Relaxed surfaces of CuAl (P213)

Miller indices refer to the conventional cell with roughly a = 4.8 Å. A slab's termination, or an adsorbate's site, needn't be the most stable one. Unless it was free, the lattice is the bulk crystal's, which may come from another functional.

A (210) slab (20 Al and 20 Cu atoms), relaxed in r2SCAN:
40
Lattice="4.7414 0 0 0 10.602 0 0 0 23.2598" pbc="T T F"
Al 0.894 8.445 7.155
Al 1.322 0.494 7.339
Al 3.896 2.058 7.336
Cu 1.608 2.988 7.372
Cu 0.837 5.944 7.36
Al 3.252 4.85 7.491
Cu 3.265 7.346 7.507
Cu 3.588 9.988 7.515
Al 0.794 4.29 9.228
Al 1.695 6.997 9.446
Cu 1.719 9.495 9.431
Cu 0.662 1.805 9.493
Al 4.109 8.63 9.544
Cu 3.159 3.32 9.63
Al 3.092 0.826 9.674
Cu 4.008 6.073 9.752
Al 0.801 0.141 11.388
Cu 1.565 5.473 11.444
Al 1.606 2.91 11.557
Cu 0.806 8.228 11.599
Al 3.977 4.511 11.703
Cu 3.177 9.796 11.661
Cu 3.936 1.948 11.816
Al 3.171 7.281 11.872
Cu 1.637 1.348 13.508
Cu 0.788 4.101 13.63
Al 0.721 6.595 13.586
Al 1.738 9.394 13.716
Al 4.066 0.424 13.814
Cu 3.033 5.617 13.767
Cu 4.089 8.529 13.829
Al 3.164 3.131 14.032
Cu 1.217 8.036 15.745
Cu 0.894 0.076 15.753
Al 0.882 2.572 15.768
Cu 3.208 1.477 15.9
Cu 3.979 4.434 15.887
Al 1.526 5.363 15.924
Al 3.693 6.927 15.921
Al 3.265 9.579 16.105

A (100) slab (12 Al and 12 Cu atoms), relaxed in r2SCAN:
24
Lattice="4.7414 0 0 0 4.7414 0 0 0 26.9477" pbc="T T F"
Al 0.759 2.163 7.159
Cu 1.724 4.582 7.341
Al 4.095 4.372 7.737
Cu 3.104 1.94 7.95
Cu 0.737 0.971 9.497
Al 1.842 3.36 9.501
Cu 4.229 3.332 10.173
Al 3.127 0.928 10.395
Al 0.627 1.919 11.813
Cu 1.461 4.342 11.836
Al 3.82 3.959 12.731
Cu 2.921 1.574 12.891
Cu 0.551 0.796 14.057
Al 1.45 3.153 14.216
Al 2.997 0.451 15.135
Cu 3.832 2.77 15.112
Al 0.757 1.443 16.553
Cu 1.859 3.78 16.775
Al 4.213 3.752 17.446
Cu 3.107 1.4 17.451
Cu 0.734 0.431 18.998
Al 1.724 2.74 19.211
Cu 4.095 2.53 19.607
Al 3.13 0.208 19.789

A (110) slab (16 Al and 16 Cu atoms), relaxed in r2SCAN:
32
Lattice="4.7414 0 0 0 6.7053 0 0 0 27.2239" pbc="T T F"
Cu 0.865 6.552 7.5
Al 3.215 6.159 7.849
Cu 1.746 4.206 8.074
Al 4.104 3.541 8.266
Al 1.951 1.819 8.487
Cu 4.347 1.216 9.338
Al 0.544 5.648 9.66
Cu 2.934 4.998 10.228
Cu 0.746 3.285 10.443
Al 3.1 2.652 11.005
Cu 1.536 0.746 11.091
Al 3.887 0.051 11.734
Al 1.543 5.052 12.191
Cu 3.924 4.375 12.713
Al 0.579 2.35 12.79
Cu 2.908 1.664 13.402
Cu 0.537 0.013 13.822
Al 2.949 6.032 14.434
Cu 1.553 4.006 14.511
Al 3.914 3.329 15.033
Al 1.516 1.626 15.49
Cu 3.907 0.931 16.132
Al 0.729 5.729 16.218
Cu 3.116 5.097 16.781
Cu 0.564 3.384 16.996
Al 2.915 2.734 17.564
Cu 1.976 0.46 17.886
Al 4.322 6.563 18.737
Al 1.733 4.84 18.958
Cu 4.116 4.176 19.15
Al 0.844 2.222 19.375
Cu 3.236 1.829 19.724

A (111) slab (16 Al and 16 Cu atoms), relaxed in r2SCAN with the first 14 atoms held:
32
Lattice="6.7053 0 0 3.3526 5.807 0 0 0 24.8148" pbc="T T F"
Cu 2.678 0.39 10.634
Cu 5.029 2.124 10.634
Cu 2.351 3.293 10.634
Al 7.372 1.55 11.455
Al 4.362 4.454 11.455
Al 8.382 5.61 11.455
Cu 6.705 3.871 12.27
Al 3.353 1.936 12.545
Cu 1.676 0.189 13.372
Cu 5.704 1.357 13.372
Cu 2.678 4.261 13.372
Al 7.714 2.518 14.193
Al 5.029 3.674 14.193
Al 7.372 5.422 14.193
Al 0 0 7.142
Cu 6.127 2.34 8.07
Cu 8.321 4.136 8.07
Cu 5.668 5.138 8.07
Al 4.357 0.682 8.482
Al 1.764 1.692 8.482
Al 3.936 3.433 8.482
Cu 0 0 9.647
Al 6.705 3.871 9.86
Cu 3.353 1.936 14.914
Al 0 0 15.191
Cu 6.109 2.384 16.189
Cu 8.291 4.098 16.189
Cu 5.716 5.131 16.189
Al 4.357 0.683 16.933
Al 1.765 1.692 16.933
Al 3.935 3.432 16.933
Cu 0 0 17.47

A (210) slab with Cl added as an adsorbate (40 Al, 1 Cl and 40 Cu atoms), relaxed in r2SCAN with the first 40 atoms held:
81
Lattice="9.4827 0 0 0 10.602 0 0 0 23.2598" pbc="T T F"
Al 0.894 8.445 5.905
Al 5.635 8.445 5.905
Al 1.322 0.494 6.089
Al 6.064 0.494 6.089
Al 3.896 2.058 6.086
Al 8.638 2.058 6.086
Cu 1.608 2.988 6.122
Cu 6.349 2.988 6.122
Cu 0.837 5.944 6.11
Cu 5.578 5.944 6.11
Al 3.252 4.85 6.241
Al 7.994 4.85 6.241
Cu 3.265 7.346 6.257
Cu 8.006 7.346 6.257
Cu 3.588 9.988 6.265
Cu 8.329 9.988 6.265
Al 0.794 4.29 7.978
Al 5.535 4.29 7.978
Cu 0.662 1.805 8.243
Cu 5.404 1.805 8.243
Al 1.695 6.997 8.196
Al 6.437 6.997 8.196
Cu 1.719 9.495 8.181
Cu 6.46 9.495 8.181
Al 4.109 8.63 8.294
Al 8.85 8.63 8.294
Al 3.092 0.826 8.424
Al 7.833 0.826 8.424
Cu 3.159 3.32 8.38
Cu 7.9 3.32 8.38
Cu 4.008 6.073 8.502
Cu 8.749 6.073 8.502
Al 0.801 0.141 10.138
Al 5.542 0.141 10.138
Cu 1.565 5.473 10.194
Cu 6.307 5.473 10.194
Al 1.606 2.91 10.307
Al 6.347 2.91 10.307
Cu 0.806 8.228 10.349
Cu 5.547 8.228 10.349
Cu 3.184 9.786 10.404
Cu 7.939 9.779 10.435
Al 3.977 4.518 10.463
Al 8.716 4.516 10.45
Cu 3.936 1.957 10.565
Cu 8.685 1.96 10.556
Al 3.164 7.277 10.613
Al 7.912 7.293 10.672
Cu 1.654 1.335 12.245
Cu 6.403 1.322 12.262
Al 0.695 6.563 12.289
Al 5.434 6.56 12.293
Cu 0.78 4.075 12.378
Cu 5.538 4.079 12.386
Al 1.728 9.39 12.422
Al 6.471 9.391 12.432
Al 4.076 0.41 12.544
Cu 3.019 5.633 12.532
Cu 7.77 5.619 12.54
Al 8.815 0.407 12.55
Cu 4.067 8.497 12.587
Al 3.155 3.131 12.78
Al 7.904 3.124 12.773
Cu 8.814 8.483 12.825
Cu 1.512 7.848 14.328
Cu 0.898 0.028 14.441
Cu 5.98 8.001 14.373
Cu 5.614 0.051 14.499
Al 0.895 2.515 14.504
Al 5.647 2.542 14.509
Cu 3.231 1.451 14.636
Cu 4.011 4.372 14.646
Cu 7.983 1.49 14.653
Cu 8.742 4.377 14.656
Al 1.582 5.271 14.658
Al 6.294 5.354 14.669
Al 3.812 6.844 14.74
Al 8.618 6.833 14.788
Al 3.293 9.551 14.838
Al 7.897 9.65 14.951
Cl 8.559 8.191 16.712

A (210) slab with Cl added as an adsorbate (40 Al, 1 Cl and 40 Cu atoms), relaxed in r2SCAN with the first 40 atoms held:
81
Lattice="9.4827 0 0 0 10.602 0 0 0 23.2598" pbc="T T F"
Al 0.894 8.445 5.905
Al 5.635 8.445 5.905
Al 1.322 0.494 6.089
Al 6.064 0.494 6.089
Al 3.896 2.058 6.086
Al 8.638 2.058 6.086
Cu 1.608 2.988 6.122
Cu 6.349 2.988 6.122
Cu 0.837 5.944 6.11
Cu 5.578 5.944 6.11
Al 3.252 4.85 6.241
Al 7.994 4.85 6.241
Cu 3.265 7.346 6.257
Cu 8.006 7.346 6.257
Cu 3.588 9.988 6.265
Cu 8.329 9.988 6.265
Al 0.794 4.29 7.978
Al 5.535 4.29 7.978
Cu 0.662 1.805 8.243
Cu 5.404 1.805 8.243
Al 1.695 6.997 8.196
Al 6.437 6.997 8.196
Cu 1.719 9.495 8.181
Cu 6.46 9.495 8.181
Al 4.109 8.63 8.294
Al 8.85 8.63 8.294
Al 3.092 0.826 8.424
Al 7.833 0.826 8.424
Cu 3.159 3.32 8.38
Cu 7.9 3.32 8.38
Cu 4.008 6.073 8.502
Cu 8.749 6.073 8.502
Al 0.801 0.141 10.138
Al 5.542 0.141 10.138
Cu 1.565 5.473 10.194
Cu 6.307 5.473 10.194
Al 1.606 2.91 10.307
Al 6.347 2.91 10.307
Cu 0.806 8.228 10.349
Cu 5.547 8.228 10.349
Al 3.969 4.507 10.441
Al 8.721 4.52 10.447
Cu 3.171 9.791 10.39
Cu 7.903 9.781 10.388
Cu 3.949 1.958 10.578
Cu 8.699 1.973 10.561
Al 3.163 7.278 10.607
Al 7.908 7.283 10.626
Cu 6.331 1.35 12.256
Cu 5.519 4.099 12.35
Al 0.695 6.585 12.313
Al 5.444 6.585 12.323
Cu 1.57 1.367 12.357
Cu 0.767 4.077 12.392
Al 1.749 9.366 12.427
Al 8.735 0.422 12.503
Cu 2.998 5.603 12.483
Cu 7.762 5.619 12.507
Cu 4.097 8.535 12.524
Al 6.47 9.385 12.452
Al 4.024 0.422 12.558
Cu 8.838 8.547 12.576
Al 3.148 3.114 12.781
Al 7.867 3.132 12.758
Cu 0.746 10.522 14.381
Cu 5.61 0.081 14.494
Al 5.618 2.602 14.499
Cu 4.008 4.487 14.549
Cu 1.224 8.016 14.478
Cu 5.91 8.046 14.483
Cu 7.866 1.444 14.599
Al 0.718 2.518 14.559
Cu 8.697 4.459 14.6
Al 1.494 5.392 14.645
Al 3.674 6.92 14.627
Cu 3.288 1.439 14.678
Al 6.269 5.387 14.668
Al 8.42 6.945 14.655
Al 3.293 9.516 14.795
Al 7.927 9.563 14.862
Cl 1.861 2.077 16.471

A (210) slab (40 Al and 40 Cu atoms), relaxed in r2SCAN with the first 40 atoms held:
80
Lattice="9.4827 0 0 0 10.602 0 0 0 23.2598" pbc="T T F"
Al 0.894 8.445 5.905
Al 5.635 8.445 5.905
Al 1.322 0.494 6.089
Al 6.064 0.494 6.089
Al 3.896 2.058 6.086
Al 8.638 2.058 6.086
Cu 1.608 2.988 6.122
Cu 6.349 2.988 6.122
Cu 0.837 5.944 6.11
Cu 5.578 5.944 6.11
Al 3.252 4.85 6.241
Al 7.994 4.85 6.241
Cu 3.265 7.346 6.257
Cu 8.006 7.346 6.257
Cu 3.588 9.988 6.265
Cu 8.329 9.988 6.265
Al 0.794 4.29 7.978
Al 5.535 4.29 7.978
Cu 0.662 1.805 8.243
Cu 5.404 1.805 8.243
Al 1.695 6.997 8.196
Al 6.437 6.997 8.196
Cu 1.719 9.495 8.181
Cu 6.46 9.495 8.181
Al 4.109 8.63 8.294
Al 8.85 8.63 8.294
Al 3.092 0.826 8.424
Al 7.833 0.826 8.424
Cu 3.159 3.32 8.38
Cu 7.9 3.32 8.38
Cu 4.008 6.073 8.502
Cu 8.749 6.073 8.502
Al 0.801 0.141 10.138
Al 5.542 0.141 10.138
Cu 1.565 5.473 10.194
Cu 6.307 5.473 10.194
Al 1.606 2.91 10.307
Al 6.347 2.91 10.307
Cu 0.806 8.228 10.349
Cu 5.547 8.228 10.349
Al 3.975 4.512 10.447
Al 8.717 4.513 10.448
Cu 3.177 9.791 10.404
Cu 7.918 9.791 10.404
Cu 3.941 1.955 10.562
Cu 8.683 1.956 10.56
Al 3.166 7.281 10.619
Al 7.907 7.281 10.618
Cu 1.648 1.334 12.25
Cu 6.387 1.336 12.249
Al 0.714 6.588 12.324
Al 5.458 6.59 12.326
Cu 0.783 4.092 12.369
Cu 5.523 4.097 12.369
Al 4.072 0.419 12.549
Al 8.814 0.42 12.547
Cu 3.026 5.612 12.51
Cu 7.768 5.614 12.511
Al 1.745 9.378 12.457
Al 6.486 9.38 12.458
Cu 4.097 8.527 12.564
Cu 8.837 8.529 12.562
Al 3.158 3.129 12.772
Al 7.899 3.129 12.77
Cu 0.892 0.064 14.486
Cu 5.634 0.067 14.486
Al 0.875 2.56 14.496
Al 5.62 2.566 14.497
Cu 1.204 8.031 14.489
Cu 5.948 8.031 14.488
Cu 3.21 1.47 14.634
Cu 7.944 1.468 14.63
Cu 3.98 4.431 14.624
Cu 8.718 4.427 14.624
Al 1.521 5.353 14.663
Al 6.264 5.361 14.666
Al 3.686 6.923 14.661
Al 8.429 6.92 14.662
Al 3.263 9.569 14.839
Al 8.005 9.568 14.837
